Relaxed crystal structures

AgSnF6 (P-1), relaxed in r2SCAN+rVV10:
{"group": "P-1", "cell": {"a": 5.818, "b": 6.005, "c": 5.595, "alpha": 52.02, "beta": 52.17, "gamma": 50.74}, "sites": [["Ag", "1a", 0, 0, 0], ["Sn", "1h", 0.5, 0.5, 0.5], ["F", "2i", 0.7382, 0.1164, 0.412], ["F", "2i", 0.4272, 0.7544, 0.0812], ["F", "2i", 0.1105, 0.45, 0.7163]]}

Cs2AgCuF6 (Fm-3m), relaxed in r2SCAN+rVV10:
{"group": "Fm-3m", "cell": {"a": 8.608}, "sites": [["Cu", "4a", 0, 0, 0], ["Ag", "4b", 0.5, 0.5, 0.5], ["Cs", "8c", 0.25, 0.25, 0.25], ["F", "24e", 0.225, 0, 0]]}

Cs2AgHgF6 (I4/mmm), relaxed in r2SCAN+rVV10:
{"group": "I4/mmm", "cell": {"a": 6.339, "c": 9.166}, "sites": [["Ag", "2a", 0, 0, 0], ["Hg", "2b", 0, 0, 0.5], ["Cs", "4d", 0, 0.5, 0.25], ["F", "8h", 0.2348, 0.2348, 0], ["F", "4e", 0, 0, 0.2694]]}

AgPdF6 (P-1), relaxed in r2SCAN+rVV10:
{"group": "P-1", "cell": {"a": 5.817, "b": 5.733, "c": 5.37, "alpha": 51.85, "beta": 53.38, "gamma": 50.51}, "sites": [["Ag", "1a", 0, 0, 0], ["Pd", "1h", 0.5, 0.5, 0.5], ["F", "2i", 0.7386, 0.0982, 0.4355], ["F", "2i", 0.4431, 0.7424, 0.0728], ["F", "2i", 0.1246, 0.4487, 0.6986]]}

CsAgF3 (Pm-3m), relaxed in r2SCAN+rVV10:
{"group": "Pm-3m", "cell": {"a": 4.391}, "sites": [["Cs", "1a", 0, 0, 0], ["Ag", "1b", 0.5, 0.5, 0.5], ["F", "3c", 0, 0.5, 0.5]]}

K2AgCuF6 (P21/c), relaxed in r2SCAN+rVV10:
{"group": "P2_1/n", "cell": {"a": 5.914, "b": 5.862, "c": 8.242, "beta": 89.95}, "sites": [["Cu", "2a", 0, 0, 0], ["Ag", "2d", 0, 0, 0.5], ["K", "4e", 0.5006, 0.988, 0.2504], ["F", "4e", 0.0377, 0.0017, 0.2318], ["F", "4e", 0.752, 0.2089, 0.0199], ["F", "4e", 0.2066, 0.2506, 0.9815]]}

K2AgCoF6 (P21/c), relaxed in r2SCAN+rVV10:
{"group": "P2_1/n", "cell": {"a": 5.894, "b": 5.793, "c": 8.28, "beta": 89.96}, "sites": [["Co", "2a", 0, 0, 0], ["Ag", "2d", 0, 0, 0.5], ["K", "4e", 0.5013, 0.9823, 0.2507], ["F", "4e", 0.0457, -0.0019, 0.2209], ["F", "4e", 0.7556, 0.1966, 0.0262], ["F", "4e", 0.1923, 0.2505, 0.9799]]}

Ag3CuF6 (P21/c), relaxed in r2SCAN+rVV10:
{"group": "P2_1/n", "cell": {"a": 5.59, "b": 5.935, "c": 7.917, "beta": 93.18}, "sites": [["Cu", "2a", 0, 0, 0], ["Ag", "2d", 0, 0, 0.5], ["Ag", "4e", 0.5314, 0.9344, 0.2487], ["F", "4e", 0.1195, 0.0482, 0.2281], ["F", "4e", 0.7179, 0.1688, 0.0462], ["F", "4e", 0.1575, 0.2713, 0.9344]]}
